Relaxed structures: Fm-3m ErSb(100) on Fm-3m Yb(100)

4 cells of ErSb(100) on 5 of Yb(100), with [01-1] along [01-3]; the film is strained by −2.3% and −2.3% in the plane and +0.5% along its normal. The learned potential PET-MAD placed the film on the substrate, for up to three pairs of terminations. DFT then relaxed up to 6 Å on each side of the interface, with the rest of the substrate held and the rest of the film rigid, and the same atoms of each slab alone.

The interface (16 Er, 16 Sb and 25 Yb atoms), relaxed in r2SCAN+rVV10:
57
Lattice="3.7827 7.5654 0 -7.5654 3.7827 0 0 0 38.4" pbc="T T F"
Yb -3.783 3.774 7.208
Yb 0 3.774 7.208
Yb -3.783 7.557 7.208
Yb 0 7.557 7.208
Yb -3.783 11.34 7.208
Yb -1.894 1.887 10.018
Yb -5.676 5.67 10.018
Yb -1.894 5.67 10.018
Yb 1.889 5.67 10.018
Yb -1.894 9.453 10.018
Yb 0 0 12.874
Yb -3.783 3.783 12.874
Yb 0 3.783 12.874
Yb -3.783 7.565 12.874
Yb 0 7.565 12.874
Yb -1.916 1.888 15.492
Yb -5.648 5.681 15.492
Yb -1.885 5.651 15.492
Yb 1.892 5.676 15.45
Yb -1.896 9.484 15.492
Yb -3.781 3.784 18.119
Yb -0.211 0.115 18.156
Yb 0.214 3.676 18.155
Yb -0.108 7.356 18.155
Yb -3.669 7.782 18.156
Sb 1.896 5.682 20.462
Sb 0.005 1.899 20.928
Sb -1.886 7.574 20.928
Sb -3.777 3.792 21.16
Er -0.954 4.752 21.315
Er -4.739 6.615 21.316
Er 0.967 8.533 21.314
Er -2.818 10.395 21.315
Er 0.006 1.9 24.173
Er -3.777 3.792 24.233
Er 1.897 5.683 24.216
Er -1.886 7.574 24.173
Sb -0.93 4.74 24.256
Sb -4.726 6.639 24.256
Sb 0.954 8.51 24.255
Sb -2.842 10.408 24.256
Sb 0.005 1.901 27.241
Sb -3.777 3.792 27.241
Sb 1.897 5.684 27.241
Sb -1.886 7.575 27.241
Er -0.939 4.736 27.329
Er -4.722 6.627 27.329
Er 0.952 8.518 27.329
Er -2.83 10.41 27.329
Er 0.005 1.9 30.245
Er -3.778 3.792 30.245
Er 1.896 5.683 30.245
Er -1.887 7.574 30.245
Sb -0.941 4.738 30.552
Sb -4.724 6.63 30.552
Sb 0.95 8.521 30.552
Sb -2.832 10.412 30.552

The strained slab of Fm-3m ErSb(100) alone (16 Er and 16 Sb atoms), relaxed in r2SCAN+rVV10:
32
Lattice="3.7827 7.5654 0 -7.5654 3.7827 0 0 0 23.04" pbc="T T F"
Sb 0.005 1.899 6.773
Sb -3.778 3.79 6.773
Sb 1.896 5.682 6.773
Sb -1.886 7.573 6.773
Er -0.941 4.736 7.046
Er -4.723 6.627 7.046
Er 0.951 8.518 7.046
Er -2.832 10.41 7.046
Er 0.006 1.896 9.928
Er -3.777 3.787 9.928
Er 1.897 5.679 9.928
Er -1.885 7.57 9.928
Sb -0.94 4.733 10.042
Sb -4.722 6.625 10.042
Sb 0.952 8.516 10.042
Sb -2.831 10.407 10.042
Sb 0.006 1.892 13.024
Sb -3.776 3.784 13.024
Sb 1.898 5.675 13.024
Sb -1.885 7.566 13.024
Er -0.938 4.727 13.113
Er -4.72 6.618 13.113
Er 0.954 8.509 13.113
Er -2.829 10.401 13.113
Er 0.006 1.892 16.029
Er -3.777 3.783 16.029
Er 1.897 5.674 16.029
Er -1.886 7.566 16.029
Sb -0.94 4.729 16.335
Sb -4.723 6.621 16.335
Sb 0.952 8.512 16.335
Sb -2.831 10.403 16.335
